Relaxed structures from a DFT study of ZrCl4 adsorbed on W(110), with half a layer of O in threefold hollows (2×1)

They can include metastable forms and reference structures, such as a clean host or a free molecule. Learned potentials proposed many of the starting structures, and made any amorphous part.

A slab (Cl4O8W64Zr), relaxed in r2SCAN+rVV10 with the first 32 atoms held:
77
Lattice="10.9511 0 0 -3.6504 10.3248 0 0 0 29" pbc="T T F"
W 0.913 1.291 5
W 3.65 1.291 5
W 6.388 1.291 5
W 9.126 1.291 5
W 0 3.872 5
W 2.738 3.872 5
W 5.476 3.872 5
W 8.213 3.872 5
W -0.913 6.453 5
W 1.825 6.453 5
W 4.563 6.453 5
W 7.301 6.453 5
W -1.825 9.034 5
W 0.913 9.034 5
W 3.65 9.034 5
W 6.388 9.034 5
W 0 0 7.235
W 2.738 0 7.235
W 5.476 0 7.235
W 8.213 0 7.235
W -0.913 2.581 7.235
W 1.825 2.581 7.235
W 4.563 2.581 7.235
W 7.301 2.581 7.235
W -1.825 5.162 7.235
W 0.913 5.162 7.235
W 3.65 5.162 7.235
W 6.388 5.162 7.235
W -2.738 7.744 7.235
W 0 7.744 7.235
W 2.738 7.744 7.235
W 5.476 7.744 7.235
W 9.104 1.296 9.45
W 8.2 3.88 9.45
W 7.291 6.475 9.443
W 0.905 1.296 9.494
W 3.64 1.306 9.478
W 6.365 1.312 9.512
W -0.006 3.871 9.492
W 2.733 3.874 9.479
W 5.462 3.895 9.517
W -0.913 6.456 9.495
W 1.814 6.458 9.466
W 4.563 6.469 9.498
W -1.833 9.043 9.496
W 0.896 9.042 9.456
W 3.636 9.046 9.5
W 6.371 9.052 9.452
W 9.917 2.653 11.649
W 5.377 0.063 11.665
W 10.843 0.069 11.659
W 1.791 2.529 11.704
W 7.319 2.548 11.706
W 0.92 5.134 11.725
W 3.546 5.208 11.695
W 6.439 5.16 11.665
W 9.035 5.253 11.653
W 0.015 7.717 11.707
W 5.482 7.717 11.694
W 2.643 7.84 11.657
W 8.118 7.826 11.654
W -0.898 10.283 11.701
W 4.576 10.298 11.714
W 4.407 2.643 11.809
O 1.322 0.877 12.843
O -0.501 6.073 12.849
O -1.404 8.639 12.844
O 6.811 0.892 12.855
O 0.395 3.445 12.851
O 4.093 8.655 12.85
O 6.071 3.518 12.957
O 5.122 6.089 12.969
Cl 2.477 5.588 13.971
Cl 3.901 2.291 14.278
Zr 4.97 4.601 14.453
Cl 7.23 5.282 14.999
Cl 4.303 4.743 16.714

A slab (Cl4O8W64Zr), relaxed in r2SCAN+rVV10 with the first 32 atoms held:
77
Lattice="10.9511 0 0 -3.6504 10.3248 0 0 0 29" pbc="T T F"
W 0.913 1.291 5
W 3.65 1.291 5
W 6.388 1.291 5
W 9.126 1.291 5
W 0 3.872 5
W 2.738 3.872 5
W 5.476 3.872 5
W 8.213 3.872 5
W -0.913 6.453 5
W 1.825 6.453 5
W 4.563 6.453 5
W 7.301 6.453 5
W -1.825 9.034 5
W 0.913 9.034 5
W 3.65 9.034 5
W 6.388 9.034 5
W 0 0 7.235
W 2.738 0 7.235
W 5.476 0 7.235
W 8.213 0 7.235
W -0.913 2.581 7.235
W 1.825 2.581 7.235
W 4.563 2.581 7.235
W 7.301 2.581 7.235
W -1.825 5.162 7.235
W 0.913 5.162 7.235
W 3.65 5.162 7.235
W 6.388 5.162 7.235
W -2.738 7.744 7.235
W 0 7.744 7.235
W 2.738 7.744 7.235
W 5.476 7.744 7.235
W 6.371 9.048 9.449
W 0.891 1.31 9.511
W 3.627 1.298 9.455
W 6.381 1.293 9.489
W 9.119 1.307 9.466
W -0.014 3.888 9.524
W 2.722 3.882 9.463
W 5.462 3.877 9.495
W 8.214 3.874 9.46
W -0.908 6.468 9.492
W 1.823 6.475 9.463
W 4.558 6.462 9.506
W 7.294 6.458 9.453
W -1.84 9.049 9.493
W 0.899 9.048 9.453
W 3.647 9.046 9.5
W 8.114 7.84 11.63
W 5.368 0.047 11.66
W 10.852 0.071 11.662
W 7.274 2.511 11.686
W 1.839 2.567 11.724
W 4.427 2.66 11.657
W 6.415 5.121 11.684
W 0.938 5.178 11.673
W 3.589 5.212 11.704
W 9.018 5.202 11.699
W -0.026 7.741 11.682
W 5.499 7.712 11.695
W 2.618 7.844 11.697
W -0.905 10.311 11.715
W 4.572 10.266 11.69
W 9.851 2.612 11.767
O 6.79 0.869 12.836
O 5.887 3.434 12.834
O 5.1 6.064 12.846
O -1.404 8.664 12.845
O 1.322 0.9 12.86
O 4.132 8.662 12.863
O -0.382 6.119 12.982
O 0.77 3.581 13.12
Cl 2.462 6.115 13.74
Cl 8 5.426 14.132
Cl 9.39 2.243 14.297
Zr -0.571 4.523 14.297
Cl -0.047 5.061 16.536

A slab (Cl4O8W64Zr), relaxed in r2SCAN+rVV10 with the first 32 atoms held:
77
Lattice="10.9511 0 0 -3.6504 10.3248 0 0 0 29" pbc="T T F"
W 0.913 1.291 5
W 3.65 1.291 5
W 6.388 1.291 5
W 9.126 1.291 5
W 0 3.872 5
W 2.738 3.872 5
W 5.476 3.872 5
W 8.213 3.872 5
W -0.913 6.453 5
W 1.825 6.453 5
W 4.563 6.453 5
W 7.301 6.453 5
W -1.825 9.034 5
W 0.913 9.034 5
W 3.65 9.034 5
W 6.388 9.034 5
W 0 0 7.235
W 2.738 0 7.235
W 5.476 0 7.235
W 8.213 0 7.235
W -0.913 2.581 7.235
W 1.825 2.581 7.235
W 4.563 2.581 7.235
W 7.301 2.581 7.235
W -1.825 5.162 7.235
W 0.913 5.162 7.235
W 3.65 5.162 7.235
W 6.388 5.162 7.235
W -2.738 7.744 7.235
W 0 7.744 7.235
W 2.738 7.744 7.235
W 5.476 7.744 7.235
W 2.722 3.886 9.45
W 8.198 3.888 9.445
W 7.281 6.459 9.448
W 0.916 1.297 9.502
W 3.642 1.297 9.456
W 6.396 1.302 9.495
W 9.125 1.303 9.46
W -0.006 3.879 9.498
W 5.463 3.884 9.493
W -0.921 6.457 9.491
W 1.812 6.463 9.471
W 4.54 6.472 9.507
W -1.839 9.046 9.5
W 0.911 9.036 9.469
W 3.632 9.05 9.52
W 6.374 9.046 9.463
W 4.473 2.678 11.637
W 9.946 2.691 11.647
W 8.269 0.028 11.688
W 10.872 0.043 11.737
W 5.352 0.053 11.698
W 1.852 2.549 11.699
W 7.301 2.573 11.684
W 0.927 5.118 11.699
W 6.404 5.137 11.708
W 3.551 5.234 11.662
W 9.021 5.222 11.657
W -0.037 7.685 11.696
W 5.488 7.702 11.697
W 8.082 7.811 11.651
W -0.905 10.292 11.699
W 2.566 7.782 11.781
O 0.445 3.478 12.845
O 5.913 3.496 12.843
O -0.507 6.036 12.843
O -1.425 8.613 12.844
O 1.415 0.927 12.866
O 4.989 6.049 12.852
O 6.927 0.957 12.972
O 4.261 8.635 12.999
Cl 9.673 0.432 13.939
Cl 4.385 0.301 14.127
Cl 2.007 7.462 14.316
Zr 3.116 9.708 14.306
Cl 3.439 10.1 16.608

A slab (Cl4O8W64Zr), relaxed in r2SCAN+rVV10 with the first 32 atoms held:
77
Lattice="10.9511 0 0 -3.6504 10.3248 0 0 0 29" pbc="T T F"
W 0.913 1.291 5
W 3.65 1.291 5
W 6.388 1.291 5
W 9.126 1.291 5
W 0 3.872 5
W 2.738 3.872 5
W 5.476 3.872 5
W 8.213 3.872 5
W -0.913 6.453 5
W 1.825 6.453 5
W 4.563 6.453 5
W 7.301 6.453 5
W -1.825 9.034 5
W 0.913 9.034 5
W 3.65 9.034 5
W 6.388 9.034 5
W 0 0 7.235
W 2.738 0 7.235
W 5.476 0 7.235
W 8.213 0 7.235
W -0.913 2.581 7.235
W 1.825 2.581 7.235
W 4.563 2.581 7.235
W 7.301 2.581 7.235
W -1.825 5.162 7.235
W 0.913 5.162 7.235
W 3.65 5.162 7.235
W 6.388 5.162 7.235
W -2.738 7.744 7.235
W 0 7.744 7.235
W 2.738 7.744 7.235
W 5.476 7.744 7.235
W 7.286 6.46 9.441
W 0.89 1.313 9.509
W 3.632 1.297 9.456
W 6.382 1.301 9.498
W 9.116 1.312 9.476
W -0.009 3.886 9.509
W 2.723 3.886 9.457
W 5.47 3.877 9.493
W 8.204 3.876 9.462
W -0.918 6.463 9.471
W 1.809 6.477 9.457
W 4.551 6.466 9.499
W -1.833 9.043 9.496
W 0.9 9.05 9.484
W 3.637 9.046 9.515
W 6.372 9.043 9.452
W 9.029 5.263 11.613
W 2.703 -0.001 11.704
W 5.331 0.09 11.7
W 10.84 0.071 11.652
W 7.27 2.529 11.693
W 1.84 2.569 11.715
W 4.443 2.635 11.663
W 6.422 5.127 11.709
W 0.937 5.169 11.67
W 3.556 5.265 11.658
W 5.516 7.71 11.695
W 2.672 7.768 11.711
W 8.123 7.828 11.652
W 4.566 10.276 11.692
W 9.874 2.653 11.778
W -0.026 7.726 11.751
O 5.878 3.477 12.838
O 5.008 6.049 12.845
O 1.314 0.914 12.857
O 6.843 0.91 12.856
O 4.17 8.638 12.856
O -1.452 8.678 12.863
O 0.611 3.572 12.979
O -0.445 6.018 13.019
Cl 1.431 8.621 13.673
Cl 9.466 2.152 14.326
Zr -0.695 4.512 14.42
Cl 8.218 5.374 15.261
Cl 1.041 4.981 15.932

A slab (Cl4O8W64Zr), relaxed in r2SCAN+rVV10 with the first 32 atoms held:
77
Lattice="10.9511 0 0 -3.6504 10.3248 0 0 0 29" pbc="T T F"
W 0.913 1.291 5
W 3.65 1.291 5
W 6.388 1.291 5
W 9.126 1.291 5
W 0 3.872 5
W 2.738 3.872 5
W 5.476 3.872 5
W 8.213 3.872 5
W -0.913 6.453 5
W 1.825 6.453 5
W 4.563 6.453 5
W 7.301 6.453 5
W -1.825 9.034 5
W 0.913 9.034 5
W 3.65 9.034 5
W 6.388 9.034 5
W 0 0 7.235
W 2.738 0 7.235
W 5.476 0 7.235
W 8.213 0 7.235
W -0.913 2.581 7.235
W 1.825 2.581 7.235
W 4.563 2.581 7.235
W 7.301 2.581 7.235
W -1.825 5.162 7.235
W 0.913 5.162 7.235
W 3.65 5.162 7.235
W 6.388 5.162 7.235
W -2.738 7.744 7.235
W 0 7.744 7.235
W 2.738 7.744 7.235
W 5.476 7.744 7.235
W 9.114 1.304 9.441
W 8.192 3.884 9.447
W 6.374 9.048 9.441
W 0.9 1.29 9.482
W 3.631 1.3 9.466
W 6.37 1.306 9.501
W -0.002 3.875 9.487
W 2.729 3.878 9.488
W 5.454 3.892 9.524
W -0.92 6.457 9.489
W 1.817 6.459 9.471
W 4.546 6.471 9.522
W 7.285 6.465 9.454
W -1.83 9.041 9.492
W 0.906 9.045 9.469
W 3.647 9.042 9.499
W 10.866 0.098 11.642
W 9.944 2.675 11.644
W 9.002 5.241 11.645
W 5.381 0.107 11.663
W 1.818 2.567 11.726
W 4.498 2.61 11.711
W 7.331 2.557 11.692
W 6.406 5.138 11.727
W 0.869 5.15 11.694
W -0.017 7.723 11.703
W 5.515 7.731 11.664
W 2.62 7.758 11.738
W 8.105 7.845 11.661
W -0.906 10.306 11.708
W 4.578 10.292 11.684
W 3.5 5.286 11.766
O 6.862 0.908 12.844
O 0.376 3.499 12.844
O -0.522 6.056 12.847
O -1.414 8.653 12.85
O 1.333 0.877 12.864
O 6.004 3.482 12.863
O 4.233 8.681 12.954
O 5.112 6.05 13.067
Cl 3.272 3.446 13.662
Cl 1.657 8.249 14.078
Zr 3.992 7.133 14.422
Cl 5.802 8.169 15.531
Cl 3.09 5.761 16.114

A slab (Cl4O8W64Zr), relaxed in rev-vdW-DF2 with the first 32 atoms held:
77
Lattice="10.9873 0 0 -3.6624 10.3589 0 0 0 29.0957" pbc="T T F"
W 0.916 1.295 5.017
W 3.662 1.295 5.017
W 6.409 1.295 5.017
W 9.156 1.295 5.017
W 0 3.885 5.017
W 2.747 3.885 5.017
W 5.494 3.885 5.017
W 8.24 3.885 5.017
W -0.916 6.474 5.017
W 1.831 6.474 5.017
W 4.578 6.474 5.017
W 7.325 6.474 5.017
W -1.831 9.064 5.017
W 0.916 9.064 5.017
W 3.662 9.064 5.017
W 6.409 9.064 5.017
W 0 0 7.259
W 2.747 0 7.259
W 5.494 0 7.259
W 8.24 0 7.259
W -0.916 2.59 7.259
W 1.831 2.59 7.259
W 4.578 2.59 7.259
W 7.325 2.59 7.259
W -1.831 5.179 7.259
W 0.916 5.179 7.259
W 3.662 5.179 7.259
W 6.409 5.179 7.259
W -2.747 7.77 7.259
W 0 7.77 7.259
W 2.747 7.77 7.259
W 5.494 7.77 7.259
W 0.907 1.3 9.523
W 3.651 1.31 9.507
W 6.384 1.315 9.541
W 9.132 1.302 9.478
W -0.005 3.884 9.522
W 2.743 3.888 9.507
W 5.478 3.906 9.545
W 8.225 3.894 9.479
W -0.916 6.477 9.525
W 1.821 6.481 9.495
W 4.577 6.489 9.526
W 7.314 6.498 9.471
W -1.839 9.073 9.526
W 0.898 9.072 9.485
W 3.647 9.075 9.528
W 6.391 9.083 9.48
W 5.39 0.068 11.701
W 10.874 0.076 11.696
W 1.79 2.54 11.735
W 7.337 2.561 11.738
W 9.943 2.666 11.688
W 3.558 5.225 11.734
W 6.454 5.18 11.697
W 9.058 5.278 11.691
W 0.012 7.745 11.74
W 5.494 7.746 11.726
W 2.649 7.873 11.692
W 8.141 7.859 11.692
W -0.906 10.321 11.737
W 4.586 10.337 11.746
W 4.417 2.656 11.847
W 0.917 5.152 11.755
O 1.327 0.884 12.89
O 6.836 0.899 12.9
O 0.394 3.463 12.894
O -0.501 6.094 12.893
O -1.405 8.67 12.89
O 4.11 8.688 12.895
O 6.09 3.537 12.999
O 5.143 6.116 13.013
Cl 2.495 5.601 14.015
Cl 3.925 2.307 14.323
Zr 4.99 4.625 14.507
Cl 7.248 5.29 15.069
Cl 4.3 4.765 16.765

A slab (Cl4O8W64Zr), relaxed in vdW-DF2 with the first 32 atoms held:
77
Lattice="11.2424 0 0 -3.7475 10.5994 0 0 0 29.7714" pbc="T T F"
W 0.937 1.325 5.133
W 3.747 1.325 5.133
W 6.558 1.325 5.133
W 9.369 1.325 5.133
W 0 3.975 5.133
W 2.811 3.975 5.133
W 5.622 3.975 5.133
W 8.431 3.975 5.133
W -0.937 6.625 5.133
W 1.873 6.625 5.133
W 4.684 6.625 5.133
W 7.495 6.625 5.133
W -1.874 9.274 5.133
W 0.937 9.274 5.133
W 3.747 9.274 5.133
W 6.558 9.274 5.133
W 0 0 7.428
W 2.811 0 7.428
W 5.622 0 7.428
W 8.431 0 7.428
W -0.937 2.65 7.428
W 1.873 2.65 7.428
W 4.684 2.65 7.428
W 7.495 2.65 7.428
W -1.874 5.299 7.428
W 0.937 5.299 7.428
W 3.747 5.299 7.428
W 6.558 5.299 7.428
W -2.811 7.95 7.428
W 0 7.95 7.428
W 2.811 7.95 7.428
W 5.622 7.95 7.428
W 0.93 1.331 9.747
W 3.736 1.342 9.731
W 9.344 1.333 9.703
W -0.002 3.977 9.745
W 2.811 3.981 9.729
W 8.416 3.985 9.699
W -0.937 6.63 9.746
W 1.866 6.633 9.713
W 7.485 6.651 9.687
W 0.918 9.284 9.707
W 6.537 9.294 9.705
W 6.534 1.347 9.768
W 5.602 3.995 9.776
W 4.684 6.639 9.76
W -1.879 9.286 9.751
W 3.735 9.287 9.754
W 5.505 0.066 11.978
W 11.115 0.075 11.971
W 1.849 2.586 12.008
W 7.519 2.618 12.022
W 10.155 2.721 11.963
W 0.94 5.251 12.004
W 3.604 5.349 12.024
W 6.624 5.303 11.957
W 9.255 5.403 11.957
W 0.037 7.913 12.016
W 5.642 7.916 12.016
W 8.324 8.043 11.965
W 2.709 8.053 11.961
W -0.91 10.549 12.017
W 4.708 10.569 12.028
W 4.5 2.703 12.12
O 1.359 0.894 13.168
O 6.995 0.917 13.18
O 0.407 3.538 13.159
O -0.495 6.218 13.162
O -1.435 8.855 13.168
O 4.207 8.876 13.18
O 6.229 3.659 13.278
O 5.294 6.213 13.319
Cl 2.711 5.66 14.527
Cl 4.152 2.349 14.741
Zr 5.195 4.732 14.93
Cl 7.495 5.418 15.457
Cl 4.62 4.79 17.258

A slab (Cl4O8W64Zr), relaxed in rev-vdW-DF2 with the first 32 atoms held:
77
Lattice="10.9873 0 0 -3.6624 10.3589 0 0 0 29.0957" pbc="T T F"
W 0.916 1.295 5.017
W 3.662 1.295 5.017
W 6.409 1.295 5.017
W 9.156 1.295 5.017
W 0 3.885 5.017
W 2.747 3.885 5.017
W 5.494 3.885 5.017
W 8.24 3.885 5.017
W -0.916 6.474 5.017
W 1.831 6.474 5.017
W 4.578 6.474 5.017
W 7.325 6.474 5.017
W -1.831 9.064 5.017
W 0.916 9.064 5.017
W 3.662 9.064 5.017
W 6.409 9.064 5.017
W 0 0 7.259
W 2.747 0 7.259
W 5.494 0 7.259
W 8.24 0 7.259
W -0.916 2.59 7.259
W 1.831 2.59 7.259
W 4.578 2.59 7.259
W 7.325 2.59 7.259
W -1.831 5.179 7.259
W 0.916 5.179 7.259
W 3.662 5.179 7.259
W 6.409 5.179 7.259
W -2.747 7.77 7.259
W 0 7.77 7.259
W 2.747 7.77 7.259
W 5.494 7.77 7.259
W 0.892 1.317 9.538
W 3.643 1.302 9.485
W 6.401 1.305 9.527
W 9.145 1.317 9.505
W -0.01 3.896 9.539
W 2.73 3.901 9.487
W 5.488 3.89 9.524
W 8.232 3.89 9.49
W -0.92 6.485 9.499
W 1.814 6.499 9.484
W 4.563 6.487 9.529
W 7.309 6.483 9.47
W -1.839 9.071 9.525
W 0.903 9.081 9.513
W 3.649 9.077 9.543
W 6.391 9.073 9.481
W 2.705 0.002 11.736
W 5.343 0.1 11.738
W 10.869 0.074 11.688
W 7.288 2.542 11.726
W 1.838 2.582 11.748
W 4.451 2.651 11.702
W 6.439 5.147 11.74
W 0.936 5.19 11.704
W 3.564 5.29 11.698
W 9.055 5.281 11.652
W 5.529 7.739 11.728
W 2.68 7.798 11.743
W 8.144 7.859 11.689
W 4.574 10.314 11.726
W 9.901 2.667 11.817
W -0.035 7.754 11.782
O 1.317 0.921 12.901
O 6.863 0.918 12.902
O 5.899 3.492 12.884
O 5.03 6.072 12.892
O -1.457 8.709 12.907
O 4.185 8.67 12.9
O 0.615 3.59 13.025
O -0.444 6.046 13.061
Cl 1.436 8.65 13.711
Cl 9.485 2.181 14.366
Zr -0.693 4.538 14.472
Cl 8.268 5.408 15.334
Cl 1.04 4.969 16.004

A slab (Cl4O8W64Zr), relaxed in vdW-DF2 with the first 32 atoms held:
77
Lattice="11.2424 0 0 -3.7475 10.5994 0 0 0 29.7714" pbc="T T F"
W 0.937 1.325 5.133
W 3.747 1.325 5.133
W 6.558 1.325 5.133
W 9.369 1.325 5.133
W 0 3.975 5.133
W 2.811 3.975 5.133
W 5.622 3.975 5.133
W 8.431 3.975 5.133
W -0.937 6.625 5.133
W 1.873 6.625 5.133
W 4.684 6.625 5.133
W 7.495 6.625 5.133
W -1.874 9.274 5.133
W 0.937 9.274 5.133
W 3.747 9.274 5.133
W 6.558 9.274 5.133
W 0 0 7.428
W 2.811 0 7.428
W 5.622 0 7.428
W 8.431 0 7.428
W -0.937 2.65 7.428
W 1.873 2.65 7.428
W 4.684 2.65 7.428
W 7.495 2.65 7.428
W -1.874 5.299 7.428
W 0.937 5.299 7.428
W 3.747 5.299 7.428
W 6.558 5.299 7.428
W -2.811 7.95 7.428
W 0 7.95 7.428
W 2.811 7.95 7.428
W 5.622 7.95 7.428
W 3.725 1.333 9.704
W 9.357 1.348 9.722
W 2.796 3.991 9.708
W 5.616 3.98 9.746
W 8.418 3.981 9.709
W -0.941 6.635 9.729
W 7.478 6.635 9.691
W 1.855 6.651 9.707
W 0.925 9.287 9.741
W 6.544 9.285 9.706
W 0.92 1.345 9.763
W 6.551 1.333 9.754
W -0.01 3.982 9.765
W 4.669 6.644 9.755
W -1.875 9.279 9.754
W 3.742 9.285 9.768
W 9.244 5.407 11.918
W 5.474 0.121 11.985
W 11.118 0.082 11.964
W 1.906 2.633 12.03
W 7.486 2.601 12.007
W 4.55 2.712 11.975
W 10.13 2.725 12.05
W 0.971 5.3 11.971
W 6.599 5.26 12.013
W 3.633 5.423 11.969
W 5.676 7.916 12.009
W 2.728 7.969 12.041
W 8.333 8.036 11.967
W -0.947 10.587 12.019
W 4.709 10.551 12.007
W -0.003 7.924 12.08
O 1.363 0.937 13.178
O 7.016 0.924 13.17
O 6.039 3.563 13.162
O 5.153 6.207 13.171
O -1.484 8.899 13.191
O 4.285 8.878 13.181
O 0.574 3.655 13.281
O -0.465 6.109 13.362
Cl 1.476 8.605 14.171
Cl 9.711 2.317 14.935
Zr -0.619 4.642 14.891
Cl 8.732 5.707 15.912
Cl 1.25 4.966 16.327
